Relaxed surfaces of Ba3InB3O9 (R-3)

Miller indices refer to the conventional cell with roughly a = 12.8 Å, c = 9.4 Å. A slab's termination, or an adsorbate's site, needn't be the most stable one. Unless it was free, the lattice is the bulk crystal's, which may come from another functional.

A (11-20) slab (12 B, 12 Ba, 4 In and 36 O atoms), relaxed in r2SCAN:
64
Lattice="8.0176 0 0 3.6746 8.6535 0 0 0 28.6959" pbc="T T F"
O 0.714 1.58 7.966
Ba 4.783 7.696 8.047
Ba 7.521 3.924 8.821
B 1.394 1.727 9.134
O 1.902 2.96 9.485
O 5.62 5.763 9.542
B 9.439 7.184 9.542
O 10.776 7.578 9.453
O 8.404 8.054 9.498
O 9.146 5.815 9.736
O 1.641 0.616 9.963
Ba 4.272 1.703 10.597
O 6.967 1.933 10.606
B 4.721 5.667 10.581
O 4.051 4.481 10.813
In 1.949 4.362 11.085
In 11.601 8.637 11.186
O 7.775 3.992 11.506
O 4.622 6.689 11.535
B 6.967 2.862 11.647
Ba 7.333 6.781 11.685
O 9.929 7.907 12.342
O 2.496 2.784 12.519
B 2.162 1.45 12.693
O 6.124 2.74 12.709
O 3.171 0.533 12.842
O 0.826 1.081 12.835
O 9.822 5.565 12.863
B 10.254 6.843 13.187
Ba 4.367 4.675 13.632
Ba 8.369 3.567 14.245
O 6.649 5.924 14.319
O 10.89 7.056 14.377
Ba 5.495 0.76 14.451
Ba 5.153 8.305 15.064
B 7.284 6.137 15.509
O 7.717 7.416 15.833
O 5.02 3.246 15.861
O 2.675 3.794 15.854
O 7.74 1.587 15.986
B 3.684 2.877 16.002
O 3.35 1.543 16.177
O 7.61 5.073 16.353
B 6.896 1.464 17.049
Ba 10.206 6.199 17.011
O 6.089 0.335 17.19
O 4.899 6.292 17.161
In 5.938 4.343 17.51
In 7.572 8.618 17.611
O 5.47 8.499 17.883
O 6.897 2.393 18.09
Ba 1.574 2.624 18.099
B 4.8 7.313 18.115
O 4.205 3.71 18.733
O 8.393 7.165 18.959
O 3.944 1.366 19.211
O 9.134 4.927 19.198
O 6.762 5.402 19.243
B 8.099 5.796 19.154
O 3.901 7.217 19.154
B 4.453 2.6 19.562
Ba 6.343 0.403 19.875
Ba 4.737 5.284 20.649
O 5.132 2.747 20.729

A (3-2-12) slab (24 B, 24 Ba, 8 In and 72 O atoms), relaxed in r2SCAN:
128
Lattice="9.6822 0 0 3.5963 14.6538 0 0 0 28.292" pbc="T T F"
O 5.682 11.565 8.36
O 6.534 2.389 8.499
O 9.634 12.671 8.572
O 5.433 6.719 8.656
Ba 1.573 4.803 8.791
O 9.552 2.738 8.913
Ba 4.313 8.955 8.961
B 6.694 11.037 9.019
O 10.62 7.277 9.139
O 12.114 10.801 9.054
O 2.11 2.036 9.163
Ba 7.521 0.239 9.272
B 8.529 13.044 9.298
O 6.843 9.747 9.422
B 5.164 5.663 9.463
B 0.828 2.035 9.629
In 7.735 3.568 9.608
Ba 7.82 7.329 9.61
In 10.162 11.002 9.644
Ba 5.602 13.948 9.604
O 3.892 5.189 9.729
O 7.67 11.964 9.682
O 8.337 14.287 9.772
B 3.183 11.583 9.935
O 3.201 12.933 9.899
Ba 4.507 2.595 10.045
B 10.806 8.166 10.13
O 6.233 5.044 10.154
O 9.785 9.137 10.382
O 0.465 1.241 10.721
O 8.98 5.014 10.667
O 3.87 10.89 10.948
O 2.187 8.124 11.006
O 7.096 2.405 11.276
O 1.329 3.986 11.476
O 10.306 12.074 11.46
B 9.932 4.839 11.679
O 4.894 8.297 11.861
Ba 6.457 10.613 12
B 7.876 1.75 12.204
O 7.158 7.691 12.156
O 5.926 13.305 12.23
O 3.372 1.649 12.386
Ba 3.14 5.821 12.389
In 3.171 9.412 12.429
O 7.57 0.452 12.492
Ba 8.668 14.035 12.532
In 1.22 2.069 12.616
B 5.866 7.64 12.606
B 10.068 11.238 12.553
Ba 12.735 13.027 12.597
Ba 7.055 4.812 12.836
O 9.851 5.603 12.809
O 8.778 2.487 12.976
O 4.528 3.666 13.048
O 11.13 10.545 13.098
O 8.824 11.158 13.091
Ba 9.496 8.278 13.17
B 4.203 2.358 13.252
B 5.807 13.96 13.426
O 1.138 0.144 13.694
O 5.512 6.845 13.691
O 4.221 10.705 13.843
O 2.505 8.047 13.989
O 4.825 1.669 14.303
O 6.706 13.665 14.449
O 1.819 2.871 14.601
O 6.193 9.572 14.598
B 5.12 10.41 14.866
B 3.128 7.358 15.04
Ba 7.517 1.438 15.122
O 2.803 6.051 15.244
O 11.785 13.213 15.201
O 9.479 13.825 15.194
O 8.235 7.23 15.316
O 7.162 4.113 15.483
Ba 9.958 4.904 15.456
B 1.464 2.076 15.686
In 6.111 7.648 15.676
Ba 7.874 11.343 15.695
B 10.541 13.132 15.739
O 9.443 9.265 15.8
Ba 11.941 10.335 15.76
In 4.16 0.305 15.863
Ba 4.19 3.895 15.903
O 3.958 8.068 15.906
O 9.854 2.025 16.136
B 9.137 7.966 16.088
O 5.001 11.066 16.062
Ba 4.47 13.757 16.292
O 2.437 1.419 16.431
B 7.081 4.877 16.613
O 6.001 5.73 16.816
O 10.303 12.296 16.832
O 9.917 7.311 17.016
O 5.143 1.592 17.286
O 7.057 13.48 17.344
O 8.033 4.703 17.625
O 6.866 8.475 17.571
O 7.228 0.579 17.91
O 10.779 4.673 18.138
B 6.207 1.55 18.162
Ba 2.824 7.121 18.247
O 7.726 11.437 18.393
B 7.744 12.787 18.357
O 2.59 10.083 18.52
O 3.439 4.527 18.563
O 3.257 12.406 18.61
In 10.447 13.368 18.648
Ba 9.193 2.387 18.682
In 9.278 6.148 18.685
B 6.502 7.682 18.663
Ba 5.324 10.422 18.688
B 2.167 4.053 18.829
O 4.084 14.623 18.87
Ba 9.491 9.477 19.02
B 12.08 11.326 18.994
O 5.22 7.68 19.129
O 6.393 2.439 19.153
O 8.495 13.569 19.238
Ba 3.018 0.762 19.331
B 4.232 13.333 19.273
O 7.46 6.979 19.379
Ba 5.758 4.914 19.501
O 1.897 2.997 19.636
O 10.975 11.699 19.72
O 10.479 7.328 19.793
O 5.245 12.805 19.932

A (02-21) slab (18 B, 18 Ba, 6 In and 54 O atoms), relaxed in r2SCAN with the first 39 atoms held:
96
Lattice="9.6822 0 0 -1.2447 9.6018 0 0 0 30.1588" pbc="T T F"
B 0.324 7.578 12.26
O 1.362 6.775 12.72
O -0.944 7.337 12.712
O 5.881 9.558 12.67
O 2.407 4.057 12.792
Ba 0.26 0.61 13.045
Ba 3.025 9.189 12.96
O 2.774 1.779 13.349
O 4.192 6.625 13.393
B 3.083 3.097 13.538
O 8.222 2.82 13.711
O 6.187 5.327 13.746
B 7.049 0.257 14.001
In 6.086 3.16 14.131
B 5.122 6.063 14.261
O 5.985 0.993 14.517
O 3.95 3.5 14.552
B 9.088 3.223 14.725
O -0.285 4.542 14.914
O 6.735 9.298 14.87
Ba 2.229 5.71 15.218
Ba 7.902 6.733 15.303
O 0.083 2.263 15.47
O -0.118 9.147 15.543
O 5.045 6.365 15.593
O 2.189 8.586 15.551
B 0.921 8.344 16.002
Ba 2.776 1.739 16.244
O 6.698 3.341 16.24
In 9.129 0.486 16.516
O 0.633 7.233 16.792
Ba 4.554 8.836 16.789
B 6.41 2.23 17.03
O 2.285 4.21 17.439
O 7.448 1.427 17.489
O 5.141 1.989 17.481
O 7.248 8.311 17.562
Ba 9.111 3.842 17.729
Ba 5.101 4.864 17.814
O 1.176 5.617 7.873
Ba 8.301 4.822 8.081
Ba 3.86 6.585 8.213
O 6.606 6.718 8.3
O 5.397 8.755 8.536
B 6.545 8.047 8.66
O 8.899 2.422 8.756
O 1.225 1.042 9.012
O 2.097 8.339 9.021
B 1.084 5.759 9.202
B 0.185 1.839 9.504
In 0.026 8.593 9.484
O 7.579 8.611 9.477
O -0.031 6.4 9.787
B 2.961 8.724 10.028
O 1.982 5.108 10.055
Ba 7.017 1.193 10.22
O 4.435 0.402 10.415
Ba 2.928 2.479 10.513
O 7.035 4.317 10.699
O 4.73 4.884 10.747
O 3.66 7.689 10.709
O 0.21 2.077 10.893
B 5.783 4.065 11.188
Ba 6.399 7.032 11.38
O 0.607 8.731 11.548
In 3.062 5.852 11.71
Ba -0.301 4.528 11.91
O 5.509 2.987 12.025
O 0.528 1.282 18.216
O 7.565 6.033 18.206
B 7.887 7.361 18.332
O 1.278 9.588 18.634
O 3.438 7.025 18.706
B 2.185 4.476 18.763
In 1.214 7.421 18.969
B 1.475 0.776 19.107
O 1.104 5.144 19.312
O -0.937 7.776 19.352
O 4.556 9.012 19.468
O 3.169 3.97 19.647
B 4.311 7.691 19.566
Ba 8.193 0.46 19.904
Ba 4.247 1.342 20.125
O 1.419 1.218 20.399
O 5.115 6.918 20.423
O 8.075 3.505 20.555
B 6.786 3.142 20.962
O 5.8 4.167 20.955
In 4.013 5.314 21.029
Ba 7.708 6.09 21.015
O 1.877 7.339 21.01
O 6.49 1.87 21.279
Ba 0.827 3.469 21.543
B 1.482 6.332 21.843
O 0.222 5.973 22.188
O 2.486 5.401 22.332

A (4-3-11) slab (24 B, 24 Ba, 8 In and 72 O atoms), relaxed in r2SCAN with the first 57 atoms held:
128
Lattice="9.6822 0 0 2.3516 15.6921 0 0 0 28.7522" pbc="T T F"
Ba 6.621 3.543 12.097
O 9.478 3.959 12.313
O 9.329 13.333 12.434
Ba 3.883 10.579 12.488
B 4.517 0.422 12.575
O 5.786 0.933 12.61
O 10.872 11.5 12.649
B 4.19 13.604 12.616
B 2.633 7.618 12.699
O 8.555 9.316 12.715
Ba 9.422 6.6 12.77
O 1.703 8.64 12.854
In 7.193 13.089 12.917
O 0.649 1.846 12.979
O 3.479 1.17 13.119
B 9.401 2.868 13.135
Ba 2.612 3.886 13.064
O 6.248 9.553 13.224
B 10.195 12.574 13.218
O 3.514 14.678 13.185
B 7.516 10.064 13.259
Ba 10.502 15.599 13.346
O 5.057 12.846 13.399
O 2.556 6.527 13.52
Ba 5.413 6.943 13.737
O 7.805 11.24 13.948
O 8.337 2.7 14.018
O 5.126 4.088 14.254
In 1.798 0.669 14.376
O 10.504 12.943 14.498
O 7.294 14.33 14.735
O 7.825 5.79 14.805
Ba 10.218 10.088 15.015
O 3.392 10.504 15.232
Ba 5.128 1.432 15.406
O 0.891 4.185 15.353
B 5.435 4.457 15.534
B 8.114 6.966 15.493
O 9.382 7.477 15.528
O 0.118 0.168 15.634
O 2.434 2.352 15.567
B 6.229 14.162 15.617
Ba 3.336 13.145 15.688
In 8.437 3.942 15.835
O 5.299 15.185 15.773
O 4.245 8.39 15.898
O 7.075 7.715 16.037
Ba 6.208 10.43 15.982
O 7.493 0.406 16.142
B 1.758 3.426 16.136
O 4.758 5.531 16.104
B 3.315 9.413 16.054
B 8.761 0.917 16.177
O 6.301 3.698 16.318
Ba 2.065 6.451 16.265
O 6.152 13.072 16.439
Ba 9.009 13.487 16.656
Ba 10.442 9.047 8.036
O 10.201 6.624 8.471
O 2.992 8.241 9.008
O 9.821 1.296 9.176
Ba 9.693 3.925 9.539
O 5.682 6.748 9.606
O 8.579 13.15 9.563
B 3.294 9.433 9.675
B 10.396 6.912 9.773
O 7.383 5.048 9.907
O 9.052 10.842 9.92
Ba 5.971 0.06 10.007
B 8.791 1.004 10.015
O 4.514 9.887 9.956
O 2.156 10.219 10.024
O 4.503 2.216 10.133
In 3.661 6.531 10.151
B 8.253 12.006 10.212
Ba 11.194 12.908 10.216
O 9.687 8.018 10.305
O 7.845 1.931 10.354
O 2.337 3.079 10.446
B 3.689 3.273 10.366
B 6.633 6.065 10.357
Ba 6.825 9.101 10.45
O 1.549 6.177 10.6
O 11.047 15.431 10.59
Ba 1.923 0.447 10.825
O 4.187 4.534 10.781
O 7.244 11.838 11.135
In 10.211 9.796 11.43
O 3.821 13.213 11.375
O 6.865 6.509 11.658
O 3.725 7.795 11.873
O 6.596 14.943 11.888
O 9.05 2.076 16.885
O 2.216 9.223 16.88
O 8.726 10.671 17.226
In 5.422 7.227 17.299
O 2.129 3.782 17.394
O 8.379 5.193 17.638
Ba 1.811 0.943 17.873
O 11.413 12.404 17.997
O 4.364 10.863 18.182
O 4.727 1.434 18.286
Ba 8.822 7.944 18.268
O 3.413 14.079 18.309
O 5.92 9.023 18.432
Ba 4.44 4.113 18.5
B 9.058 11.041 18.507
B 2.148 13.645 18.501
B 7.376 5.071 18.567
In 2.271 10.407 18.625
Ba 7.373 1.506 18.745
O 3.808 6.77 18.749
O 6.606 6.263 18.848
O 1.446 7.146 18.818
B 4.577 0.258 19.015
B 5.226 10.116 18.982
O 8.411 12.179 19.002
O 8.035 15.067 19.002
B 2.676 7.558 19.103
O 10.858 14.488 19.05
O 7.007 3.948 19.242
Ba 5.691 13.058 19.181
O 9.947 10.305 19.26
O 5.778 15.612 19.624
O 3 8.751 19.771
In 9.246 13.712 20.194
O 5.472 10.435 20.269
Ba 5.264 7.939 20.683
